Relaxed structures from a DFT study of CCHCHCHCC adsorbed on Al-terminated RuAl(100)

They can include metastable forms and reference structures, such as a clean host or a free molecule. Learned potentials proposed many of the starting structures, and made any amorphous part.

A slab (Al48C6H3Ru36), relaxed in rev-vdW-DF2 with the first 48 atoms held:
93
Lattice="10.7907 0 0 -4.1503 9.9606 0 0 0 25" pbc="T T F"
Al 0 0 6
Al 4.15 0.83 6
Al 8.3 1.66 6
Al 1.66 2.49 6
Al 5.81 3.32 6
Al -0.83 4.15 6
Al 3.32 4.98 6
Al 7.471 5.81 6
Al 0.83 6.64 6
Al 4.98 7.471 6
Al -1.66 8.3 6
Al 2.49 9.131 6
Ru 2.075 0.415 7.496
Ru 6.225 1.245 7.496
Ru -0.415 2.075 7.496
Ru 3.735 2.905 7.496
Ru 7.886 3.735 7.496
Ru 1.245 4.565 7.496
Ru 5.395 5.395 7.496
Ru -1.245 6.225 7.496
Ru 2.905 7.056 7.496
Ru 7.055 7.886 7.496
Ru 0.415 8.716 7.496
Ru 4.565 9.546 7.496
Al 0 0 8.993
Al 4.15 0.83 8.993
Al 8.3 1.66 8.993
Al 1.66 2.49 8.993
Al 5.81 3.32 8.993
Al -0.83 4.15 8.993
Al 3.32 4.98 8.993
Al 7.471 5.81 8.993
Al 0.83 6.64 8.993
Al 4.98 7.471 8.993
Al -1.66 8.3 8.993
Al 2.49 9.131 8.993
Ru 2.075 0.415 10.489
Ru 6.225 1.245 10.489
Ru -0.415 2.075 10.489
Ru 3.735 2.905 10.489
Ru 7.886 3.735 10.489
Ru 1.245 4.565 10.489
Ru 5.395 5.395 10.489
Ru -1.245 6.225 10.489
Ru 2.905 7.056 10.489
Ru 7.055 7.886 10.489
Ru 0.415 8.716 10.489
Ru 4.565 9.546 10.489
Al -0.847 4.144 11.949
Al 0.821 6.667 11.949
Al 0.025 0.009 11.973
Al 4.146 0.84 11.993
Al 8.289 1.663 11.973
Al 1.671 2.462 12.001
Al 5.808 3.314 11.984
Al 3.342 4.955 11.986
Al 7.462 5.812 11.96
Al 4.983 7.467 11.956
Al -1.668 8.311 11.963
Al 2.482 9.138 11.988
Ru 1.224 4.573 13.405
Ru -0.43 2.073 13.542
Ru 7.899 3.739 13.508
Ru 5.379 5.397 13.523
Ru -1.255 6.238 13.507
Ru 2.904 7.022 13.501
Ru 7.061 7.889 13.516
Ru 0.402 8.737 13.503
Ru 4.577 9.549 13.475
Ru 2.115 0.43 13.572
Ru 6.211 1.252 13.567
Ru 3.752 2.881 13.629
Al 0.821 6.628 14.745
Al 5.903 3.414 14.847
Al -0.819 4.171 14.764
Al 7.463 5.808 14.772
Al 4.98 7.478 14.765
Al -1.649 8.315 14.8
Al 2.509 8.967 14.848
Al -4.146 9.956 14.782
Al 8.303 1.676 14.853
Al 1.547 2.495 14.91
Al 3.259 5.033 14.922
Al 4.21 0.786 15.057
C 6.444 0.717 15.677
C 3.043 3.301 15.88
C 4.168 2.528 16.169
C 6.95 1.32 16.857
C 5.291 3.149 16.908
C 6.467 2.539 17.371
H 5.026 4.103 17.382
H 7.595 0.734 17.532
H 6.994 3.011 18.206

A slab (Al48C6H3Ru36), relaxed in rev-vdW-DF2 with the first 48 atoms held:
93
Lattice="10.7907 0 0 -4.1503 9.9606 0 0 0 25" pbc="T T F"
Al 0 0 6
Al 4.15 0.83 6
Al 8.3 1.66 6
Al 1.66 2.49 6
Al 5.81 3.32 6
Al -0.83 4.15 6
Al 3.32 4.98 6
Al 7.471 5.81 6
Al 0.83 6.64 6
Al 4.98 7.471 6
Al -1.66 8.3 6
Al 2.49 9.131 6
Ru 2.075 0.415 7.496
Ru 6.225 1.245 7.496
Ru -0.415 2.075 7.496
Ru 3.735 2.905 7.496
Ru 7.886 3.735 7.496
Ru 1.245 4.565 7.496
Ru 5.395 5.395 7.496
Ru -1.245 6.225 7.496
Ru 2.905 7.056 7.496
Ru 7.055 7.886 7.496
Ru 0.415 8.716 7.496
Ru 4.565 9.546 7.496
Al 0 0 8.993
Al 4.15 0.83 8.993
Al 8.3 1.66 8.993
Al 1.66 2.49 8.993
Al 5.81 3.32 8.993
Al -0.83 4.15 8.993
Al 3.32 4.98 8.993
Al 7.471 5.81 8.993
Al 0.83 6.64 8.993
Al 4.98 7.471 8.993
Al -1.66 8.3 8.993
Al 2.49 9.131 8.993
Ru 2.075 0.415 10.489
Ru 6.225 1.245 10.489
Ru -0.415 2.075 10.489
Ru 3.735 2.905 10.489
Ru 7.886 3.735 10.489
Ru 1.245 4.565 10.489
Ru 5.395 5.395 10.489
Ru -1.245 6.225 10.489
Ru 2.905 7.056 10.489
Ru 7.055 7.886 10.489
Ru 0.415 8.716 10.489
Ru 4.565 9.546 10.489
Al 0.02 0.006 11.956
Al 4.169 0.815 11.988
Al 8.283 1.673 11.991
Al 1.632 2.497 11.958
Al 5.824 3.309 11.99
Al -0.836 4.147 11.968
Al 3.314 4.98 11.953
Al 7.469 5.808 11.967
Al 0.82 6.661 11.972
Al 4.991 7.458 11.957
Al -1.638 8.306 11.998
Al 2.472 9.129 11.977
Ru 3.715 2.903 13.436
Ru 4.592 9.55 13.443
Ru 2.093 0.427 13.489
Ru -0.431 2.077 13.548
Ru 7.873 3.716 13.531
Ru 1.23 4.571 13.528
Ru 5.393 5.383 13.521
Ru -1.24 6.239 13.501
Ru 2.902 7.029 13.501
Ru 7.068 7.886 13.54
Ru 6.203 1.233 13.588
Ru 0.447 8.765 13.628
Al 4.977 7.476 14.746
Al 0.009 0.007 14.769
Al 1.675 2.486 14.769
Al -0.859 4.173 14.789
Al 3.319 4.955 14.771
Al 7.483 5.792 14.777
Al 0.821 6.639 14.819
Al 2.609 9.033 14.825
Al 8.332 1.672 14.936
Al 5.772 3.387 14.911
Al -1.732 8.296 14.924
Al 4.049 0.866 15.027
C -0.046 8.742 15.794
C 5.656 1.652 15.871
C 6.836 0.976 16.151
C 2.826 9.62 16.846
C 0.535 8.549 17.071
H 3.847 9.459 17.211
C 1.839 8.839 17.504
H -0.11 8.107 17.845
H 2.148 8.368 18.446

A slab (Al48C6H3Ru36), relaxed in rev-vdW-DF2 with the first 48 atoms held:
93
Lattice="10.7907 0 0 -4.1503 9.9606 0 0 0 25" pbc="T T F"
Al 0 0 6
Al 4.15 0.83 6
Al 8.3 1.66 6
Al 1.66 2.49 6
Al 5.81 3.32 6
Al -0.83 4.15 6
Al 3.32 4.98 6
Al 7.471 5.81 6
Al 0.83 6.64 6
Al 4.98 7.471 6
Al -1.66 8.3 6
Al 2.49 9.131 6
Ru 2.075 0.415 7.496
Ru 6.225 1.245 7.496
Ru -0.415 2.075 7.496
Ru 3.735 2.905 7.496
Ru 7.886 3.735 7.496
Ru 1.245 4.565 7.496
Ru 5.395 5.395 7.496
Ru -1.245 6.225 7.496
Ru 2.905 7.056 7.496
Ru 7.055 7.886 7.496
Ru 0.415 8.716 7.496
Ru 4.565 9.546 7.496
Al 0 0 8.993
Al 4.15 0.83 8.993
Al 8.3 1.66 8.993
Al 1.66 2.49 8.993
Al 5.81 3.32 8.993
Al -0.83 4.15 8.993
Al 3.32 4.98 8.993
Al 7.471 5.81 8.993
Al 0.83 6.64 8.993
Al 4.98 7.471 8.993
Al -1.66 8.3 8.993
Al 2.49 9.131 8.993
Ru 2.075 0.415 10.489
Ru 6.225 1.245 10.489
Ru -0.415 2.075 10.489
Ru 3.735 2.905 10.489
Ru 7.886 3.735 10.489
Ru 1.245 4.565 10.489
Ru 5.395 5.395 10.489
Ru -1.245 6.225 10.489
Ru 2.905 7.056 10.489
Ru 7.055 7.886 10.489
Ru 0.415 8.716 10.489
Ru 4.565 9.546 10.489
Al 4.974 7.484 11.95
Al 0.01 0.004 11.968
Al 4.152 0.842 11.991
Al 8.293 1.667 11.98
Al 1.681 2.495 11.983
Al 5.82 3.303 11.986
Al -0.833 4.149 11.977
Al 3.289 4.966 11.966
Al 7.485 5.807 11.98
Al 0.829 6.627 11.966
Al -1.668 8.301 11.964
Al 2.486 9.136 11.967
Ru 5.378 5.405 13.42
Ru -0.396 2.084 13.522
Ru 7.891 3.728 13.523
Ru -1.254 6.21 13.52
Ru 2.895 7.042 13.526
Ru 7.053 7.883 13.52
Ru 0.412 8.712 13.481
Ru 4.553 9.541 13.505
Ru 2.093 0.414 13.552
Ru 6.219 1.254 13.556
Ru 3.781 2.911 13.577
Ru 1.233 4.565 13.559
Al 8.384 1.632 14.836
Al 1.674 2.494 14.799
Al 3.348 4.978 14.789
Al 0.799 6.656 14.791
Al 4.981 7.462 14.762
Al -1.648 8.279 14.782
Al 2.482 9.098 14.789
Al 6.631 9.959 14.766
Al 4.121 0.8 14.905
Al -0.864 4.145 14.866
Al 7.418 5.862 14.879
Al 5.858 3.42 14.965
C 5.855 1.001 15.844
C 7.457 4.192 15.892
C 6.85 1.327 16.599
C 8.411 3.964 16.962
C 8.125 1.497 17.111
H -1.916 4.84 17.447
H 8.593 0.583 17.499
C 8.732 2.748 17.524
H 9.511 2.689 18.289

A slab (Al48C6H3Ru36), relaxed in rev-vdW-DF2 with the first 48 atoms held:
93
Lattice="10.7907 0 0 -4.1503 9.9606 0 0 0 25" pbc="T T F"
Al 0 0 6
Al 4.15 0.83 6
Al 8.3 1.66 6
Al 1.66 2.49 6
Al 5.81 3.32 6
Al -0.83 4.15 6
Al 3.32 4.98 6
Al 7.471 5.81 6
Al 0.83 6.64 6
Al 4.98 7.471 6
Al -1.66 8.3 6
Al 2.49 9.131 6
Ru 2.075 0.415 7.496
Ru 6.225 1.245 7.496
Ru -0.415 2.075 7.496
Ru 3.735 2.905 7.496
Ru 7.886 3.735 7.496
Ru 1.245 4.565 7.496
Ru 5.395 5.395 7.496
Ru -1.245 6.225 7.496
Ru 2.905 7.056 7.496
Ru 7.055 7.886 7.496
Ru 0.415 8.716 7.496
Ru 4.565 9.546 7.496
Al 0 0 8.993
Al 4.15 0.83 8.993
Al 8.3 1.66 8.993
Al 1.66 2.49 8.993
Al 5.81 3.32 8.993
Al -0.83 4.15 8.993
Al 3.32 4.98 8.993
Al 7.471 5.81 8.993
Al 0.83 6.64 8.993
Al 4.98 7.471 8.993
Al -1.66 8.3 8.993
Al 2.49 9.131 8.993
Ru 2.075 0.415 10.489
Ru 6.225 1.245 10.489
Ru -0.415 2.075 10.489
Ru 3.735 2.905 10.489
Ru 7.886 3.735 10.489
Ru 1.245 4.565 10.489
Ru 5.395 5.395 10.489
Ru -1.245 6.225 10.489
Ru 2.905 7.056 10.489
Ru 7.055 7.886 10.489
Ru 0.415 8.716 10.489
Ru 4.565 9.546 10.489
Al 8.295 1.661 11.95
Al 4.132 0.831 11.985
Al 1.67 2.481 11.977
Al 5.776 3.339 11.971
Al -0.832 4.161 11.974
Al 3.323 4.99 11.99
Al 7.466 5.846 11.981
Al 0.824 6.646 11.977
Al 4.983 7.447 11.986
Al -1.667 8.291 11.999
Al 2.49 9.118 11.965
Al -4.107 9.934 11.979
Ru 6.216 1.262 13.399
Ru -0.414 2.033 13.395
Ru 7.876 3.748 13.479
Ru 1.217 4.557 13.504
Ru 0.425 8.732 13.523
Ru 4.582 9.55 13.475
Ru 2.1 0.434 13.603
Ru 3.696 2.876 13.56
Ru 5.391 5.375 13.573
Ru -1.242 6.187 13.586
Ru 2.894 7.085 13.574
Ru 7.052 7.903 13.578
Al 8.403 1.75 14.83
Al 5.821 3.219 14.837
Al 3.288 4.959 14.79
Al 7.468 5.789 14.814
Al 0.828 6.64 14.804
Al 4.971 7.499 14.804
Al -1.646 8.303 14.808
Al 2.507 9.254 14.828
Al 10.767 0.045 14.946
Al 1.549 2.511 14.921
Al -0.829 4.018 14.948
Al 4.222 0.836 15.002
C 6.031 1.188 15.776
C -0.305 2.222 15.798
C 7.329 1.154 16.361
C -0.379 1.151 16.853
H 0.58 0.98 17.369
C 7.937 0.674 17.53
C 9.339 0.647 17.655
H 7.35 0.219 18.341
H 9.704 0.1 18.534

A slab (Al48C6H3Ru36), relaxed in rev-vdW-DF2 with the first 48 atoms held:
93
Lattice="10.7907 0 0 -4.1503 9.9606 0 0 0 25" pbc="T T F"
Al 0 0 6
Al 4.15 0.83 6
Al 8.3 1.66 6
Al 1.66 2.49 6
Al 5.81 3.32 6
Al -0.83 4.15 6
Al 3.32 4.98 6
Al 7.471 5.81 6
Al 0.83 6.64 6
Al 4.98 7.471 6
Al -1.66 8.3 6
Al 2.49 9.131 6
Ru 2.075 0.415 7.496
Ru 6.225 1.245 7.496
Ru -0.415 2.075 7.496
Ru 3.735 2.905 7.496
Ru 7.886 3.735 7.496
Ru 1.245 4.565 7.496
Ru 5.395 5.395 7.496
Ru -1.245 6.225 7.496
Ru 2.905 7.056 7.496
Ru 7.055 7.886 7.496
Ru 0.415 8.716 7.496
Ru 4.565 9.546 7.496
Al 0 0 8.993
Al 4.15 0.83 8.993
Al 8.3 1.66 8.993
Al 1.66 2.49 8.993
Al 5.81 3.32 8.993
Al -0.83 4.15 8.993
Al 3.32 4.98 8.993
Al 7.471 5.81 8.993
Al 0.83 6.64 8.993
Al 4.98 7.471 8.993
Al -1.66 8.3 8.993
Al 2.49 9.131 8.993
Ru 2.075 0.415 10.489
Ru 6.225 1.245 10.489
Ru -0.415 2.075 10.489
Ru 3.735 2.905 10.489
Ru 7.886 3.735 10.489
Ru 1.245 4.565 10.489
Ru 5.395 5.395 10.489
Ru -1.245 6.225 10.489
Ru 2.905 7.056 10.489
Ru 7.055 7.886 10.489
Ru 0.415 8.716 10.489
Ru 4.565 9.546 10.489
Al 4.164 0.825 11.978
Al 8.28 1.662 11.97
Al 1.676 2.493 11.959
Al 5.813 3.326 11.998
Al -0.842 4.16 11.966
Al 3.344 4.975 11.979
Al 7.438 5.811 11.983
Al 0.832 6.647 11.975
Al 4.982 7.471 11.985
Al -1.66 8.301 11.973
Al 2.498 9.127 11.982
Al 6.632 9.95 11.982
Ru -0.414 2.105 13.446
Ru 1.278 4.552 13.416
Ru 2.07 0.435 13.462
Ru 6.231 1.237 13.532
Ru -1.261 6.204 13.481
Ru 2.896 7.035 13.532
Ru 3.689 2.894 13.585
Ru 7.917 3.752 13.588
Ru 5.371 5.391 13.562
Ru 7.05 7.923 13.577
Ru 0.421 8.691 13.564
Ru 4.596 9.56 13.558
Al 4.133 0.828 14.791
Al 8.336 1.669 14.79
Al 5.793 3.308 14.796
Al 7.465 5.832 14.804
Al 0.786 6.541 14.841
Al 4.958 7.47 14.813
Al -1.657 8.303 14.772
Al 2.513 9.109 14.798
Al 0.023 0.083 14.956
Al 1.543 2.527 14.954
Al -0.722 4.157 14.953
Al 3.285 4.959 14.959
C 1.044 4.685 15.791
C 0.754 1.018 16.533
C 2.129 4.914 16.79
C 1.444 1.881 17.145
H 2.327 5.956 17.097
C 2.602 3.994 17.77
C 2.31 2.649 17.929
H 3.31 4.413 18.492
H 2.82 2.111 18.735
